Relaxed structures from a DFT study of O on Se's site in free-standing monolayer PdSe2 (pentagonal)

They can include metastable forms and reference structures, such as a clean host or a free molecule. Learned potentials proposed many of the starting structures, and made any amorphous part.

A slab (OPd24Se47, charge -1, net moment 1 μB), relaxed in HSE06:
72
Lattice="17.0428 11.6918 0 -17.0428 11.6918 0 0 0 17" pbc="T T F"
Se 14.176 10.213 7.631
Se -14.221 10.147 7.683
Se -1.104 1.312 7.757
Se -2.825 4.273 7.786
Se -6.918 7.224 7.789
Se -1.217 7.223 7.827
Se 10.1 7.228 7.837
Se -8.531 10.159 7.796
Se -2.83 10.157 7.81
Se -6.95 13.084 7.82
Se 10.131 13.068 7.834
Se -2.815 16.016 7.83
Se 8.533 15.992 7.817
Se 4.419 18.928 7.753
Se -1.251 18.952 7.839
Se 2.807 4.308 7.914
Se 4.423 7.235 7.921
Se 2.834 10.153 7.91
Se 8.509 10.162 7.863
Se -12.7 13.083 7.884
Se -1.239 13.086 7.854
Se 4.43 13.081 7.885
Se -8.548 16.005 7.861
Se 2.833 16.016 7.867
Pd -14.959 12.399 8.364
Pd -0.615 21.265 8.369
O 0.052 0.146 8.493
Pd -9.142 6.541 8.52
Pd -3.446 6.523 8.513
Pd -11.995 9.477 8.475
Pd -6.308 9.459 8.523
Pd 10.747 9.467 8.536
Pd -9.176 12.384 8.547
Pd -3.47 12.385 8.546
Pd 13.673 12.382 8.531
Pd -3.464 18.24 8.534
Pd -0.613 3.56 8.552
Pd 5.021 3.611 8.626
Pd 7.886 6.542 8.607
Pd -0.626 9.46 8.585
Pd 5.056 9.468 8.641
Pd 2.212 12.393 8.626
Pd 7.908 12.394 8.598
Pd -6.32 15.313 8.565
Pd -0.607 15.318 8.601
Pd 5.061 15.322 8.578
Pd 10.759 15.297 8.55
Pd 2.205 18.272 8.55
Pd 2.2 6.537 8.651
Se -9.784 8.769 9.247
Se -4.087 8.754 9.248
Se 5.669 17.572 9.249
Se -4.037 20.513 9.165
Se 1.593 20.557 9.221
Se -4.045 2.921 9.286
Se 1.554 2.851 9.308
Se -5.663 5.841 9.255
Se -0.029 5.82 9.323
Se 7.285 8.777 9.349
Se -11.402 11.676 9.28
Se -5.693 11.689 9.268
Se -0.018 11.694 9.332
Se 11.423 11.687 9.261
Se -9.79 14.599 9.317
Se -4.092 14.621 9.273
Se 7.289 14.636 9.309
Se -5.688 17.545 9.3
Se -0.004 17.568 9.304
Se 5.675 5.838 9.367
Se 1.575 8.77 9.369
Se 5.69 11.707 9.351
Se 1.605 14.635 9.351

A slab (OPd24Se47), relaxed in rev-vdW-DF2:
72
Lattice="17.0348 11.7633 0 -17.0348 11.7633 0 0 0 18" pbc="T T F"
Se -14.209 10.22 8.063
Se 14.136 10.243 8.237
Se 4.439 19.03 8.209
Se -1.127 1.266 8.28
Se -2.817 4.286 8.277
Se -6.908 7.273 8.271
Se -1.202 7.264 8.314
Se -8.526 10.229 8.257
Se -2.827 10.234 8.282
Se -12.702 13.161 8.34
Se -6.936 13.179 8.308
Se -1.217 13.205 8.345
Se 10.13 13.151 8.343
Se -8.542 16.113 8.349
Se 2.819 16.129 8.35
Se 8.524 16.094 8.312
Se -2.831 16.156 8.308
Se -1.219 19.171 8.342
Se 2.787 4.325 8.405
Se 4.412 7.279 8.409
Se 10.108 7.301 8.37
Se 2.816 10.224 8.414
Se 8.509 10.222 8.39
Se 4.428 13.163 8.372
Pd -11.999 9.52 8.942
Pd -14.949 12.434 8.852
Pd -0.611 21.443 8.882
Pd -9.138 6.583 9.037
Pd -3.438 6.556 9.025
Pd -6.3 9.518 9.029
Pd -9.171 12.459 9.045
Pd 2.214 18.404 9.046
O 0.024 0.023 9.059
Pd -0.606 3.532 9.086
Pd 5.01 3.619 9.136
Pd 7.885 6.578 9.142
Pd -0.626 9.519 9.108
Pd 10.743 9.535 9.147
Pd 13.653 12.443 9.107
Pd -3.455 12.478 9.055
Pd 7.899 12.467 9.132
Pd -6.303 15.413 9.085
Pd 5.051 15.416 9.096
Pd 10.754 15.391 9.08
Pd -0.619 15.463 9.106
Pd -3.44 18.397 9.101
Pd 2.189 6.559 9.181
Pd 5.046 9.521 9.169
Pd 2.203 12.477 9.156
Se 1.59 20.712 9.678
Se -5.663 5.876 9.809
Se -9.786 8.826 9.768
Se -4.071 8.802 9.783
Se -11.404 11.725 9.793
Se -5.681 11.755 9.81
Se -4.067 14.72 9.822
Se 5.661 17.674 9.8
Se 1.567 2.815 9.868
Se -4.034 2.933 9.85
Se -0.047 5.816 9.876
Se 5.663 5.854 9.908
Se 1.572 8.808 9.937
Se 7.275 8.816 9.925
Se -0.031 11.77 9.893
Se 5.673 11.77 9.911
Se 11.387 11.779 9.881
Se -9.782 14.676 9.856
Se 1.592 14.737 9.901
Se 7.282 14.719 9.865
Se -5.66 17.648 9.859
Se 0.007 17.726 9.866
Se -4.041 20.628 9.871

A slab (OPd24Se47, charge -1, net moment 1 μB), relaxed in rev-vdW-DF2:
72
Lattice="17.0348 11.7633 0 -17.0348 11.7633 0 0 0 18" pbc="T T F"
Se -14.201 10.219 8.059
Se 14.139 10.265 8.146
Se -1.144 1.293 8.222
Se -2.828 4.292 8.231
Se -6.907 7.276 8.227
Se -8.525 10.232 8.227
Se 4.436 19.04 8.2
Se -1.203 7.265 8.298
Se 10.104 7.294 8.325
Se -2.825 10.23 8.257
Se 10.126 13.149 8.307
Se -12.679 13.175 8.347
Se -6.929 13.184 8.252
Se -1.219 13.193 8.327
Se -8.55 16.117 8.331
Se -2.821 16.143 8.277
Se 8.517 16.092 8.275
Se -1.238 19.15 8.333
Se 2.795 4.329 8.416
Se 4.418 7.287 8.447
Se 2.82 10.219 8.425
Se 8.496 10.228 8.365
Se 4.433 13.166 8.384
Se 2.824 16.123 8.355
Pd -14.945 12.446 8.82
Pd -0.625 21.44 8.833
Pd -11.981 9.53 8.932
O 0.027 0.038 8.953
Pd -0.622 3.55 9.045
Pd -9.134 6.584 9.001
Pd -3.445 6.557 8.99
Pd -6.3 9.519 8.991
Pd -9.156 12.462 9.021
Pd -3.459 12.47 9.022
Pd 13.643 12.455 9.048
Pd -6.308 15.414 9.047
Pd 10.749 15.391 9.038
Pd 2.209 18.399 9.031
Pd 5.03 3.628 9.14
Pd 7.888 6.584 9.131
Pd -0.629 9.514 9.094
Pd 10.737 9.532 9.087
Pd 7.901 12.473 9.119
Pd -0.614 15.441 9.097
Pd 5.06 15.419 9.095
Pd -3.458 18.376 9.054
Pd 2.19 6.562 9.196
Pd 5.05 9.53 9.188
Pd 2.206 12.476 9.16
Se -9.767 8.824 9.747
Se 1.582 20.72 9.656
Se 1.545 2.815 9.844
Se -4.04 2.937 9.807
Se -5.671 5.874 9.769
Se -4.077 8.802 9.753
Se -11.379 11.729 9.78
Se -5.692 11.758 9.769
Se 11.387 11.769 9.838
Se -4.075 14.713 9.783
Se -5.682 17.646 9.837
Se 0.006 17.702 9.837
Se 5.669 17.681 9.778
Se -4.039 20.63 9.769
Se -0.055 5.816 9.857
Se 5.681 5.858 9.931
Se 1.566 8.81 9.941
Se 7.286 8.82 9.918
Se -0.034 11.763 9.875
Se 5.683 11.779 9.92
Se -9.764 14.677 9.854
Se 1.597 14.735 9.907
Se 7.295 14.727 9.851

A slab (OPd24Se47, charge -2), relaxed in rev-vdW-DF2:
72
Lattice="17.0348 11.7633 0 -17.0348 11.7633 0 0 0 18" pbc="T T F"
Se -14.184 10.219 8
Se -1.173 1.312 8.135
Se 14.131 10.282 8.053
Se -2.841 4.292 8.169
Se -6.905 7.274 8.181
Se -8.522 10.237 8.186
Se -2.82 10.226 8.231
Se -6.925 13.196 8.187
Se -2.817 16.13 8.237
Se 8.508 16.085 8.246
Se 4.44 19.038 8.173
Se -1.206 7.26 8.294
Se 10.094 7.29 8.313
Se 10.121 13.141 8.289
Se -1.217 13.188 8.321
Se -8.562 16.118 8.334
Se -1.26 19.14 8.315
Se 2.808 4.331 8.445
Se 8.48 10.229 8.382
Se -12.662 13.188 8.356
Se 4.442 13.164 8.43
Se 2.831 16.112 8.365
Se 2.822 10.21 8.48
Se 4.419 7.293 8.556
O 0.029 0.031 8.792
Pd -14.942 12.444 8.756
Pd -0.642 21.438 8.75
Pd -11.963 9.533 8.896
Pd -6.301 9.519 8.944
Pd -0.638 3.552 8.99
Pd -9.129 6.583 8.963
Pd -3.457 6.551 8.951
Pd -9.14 12.464 8.994
Pd -3.462 12.465 8.986
Pd 13.631 12.465 8.985
Pd -6.309 15.417 9.014
Pd 10.745 15.389 9
Pd -3.475 18.357 9.014
Pd 2.21 18.396 8.998
Pd -0.634 9.504 9.098
Pd 10.733 9.531 9.058
Pd 7.905 12.479 9.14
Pd -0.614 15.432 9.086
Pd 5.07 15.422 9.111
Pd 5.049 3.623 9.173
Pd 7.891 6.584 9.157
Pd 2.211 12.477 9.196
Pd 2.182 6.552 9.253
Pd 5.053 9.543 9.26
Se 1.569 20.735 9.577
Se -5.683 5.869 9.735
Se -9.751 8.824 9.712
Se -4.084 8.801 9.716
Se -5.704 11.759 9.719
Se -4.079 14.706 9.742
Se -4.033 20.628 9.682
Se 1.515 2.79 9.803
Se -4.042 2.939 9.754
Se -0.079 5.796 9.847
Se -11.355 11.722 9.753
Se 11.391 11.761 9.815
Se -5.699 17.641 9.832
Se 0.009 17.695 9.801
Se 5.677 17.693 9.756
Se -0.041 11.758 9.872
Se -9.741 14.672 9.875
Se 1.593 14.745 9.924
Se 7.311 14.741 9.857
Se 5.709 5.841 10
Se 1.549 8.803 9.982
Se 7.298 8.82 9.954
Se 5.697 11.795 9.972
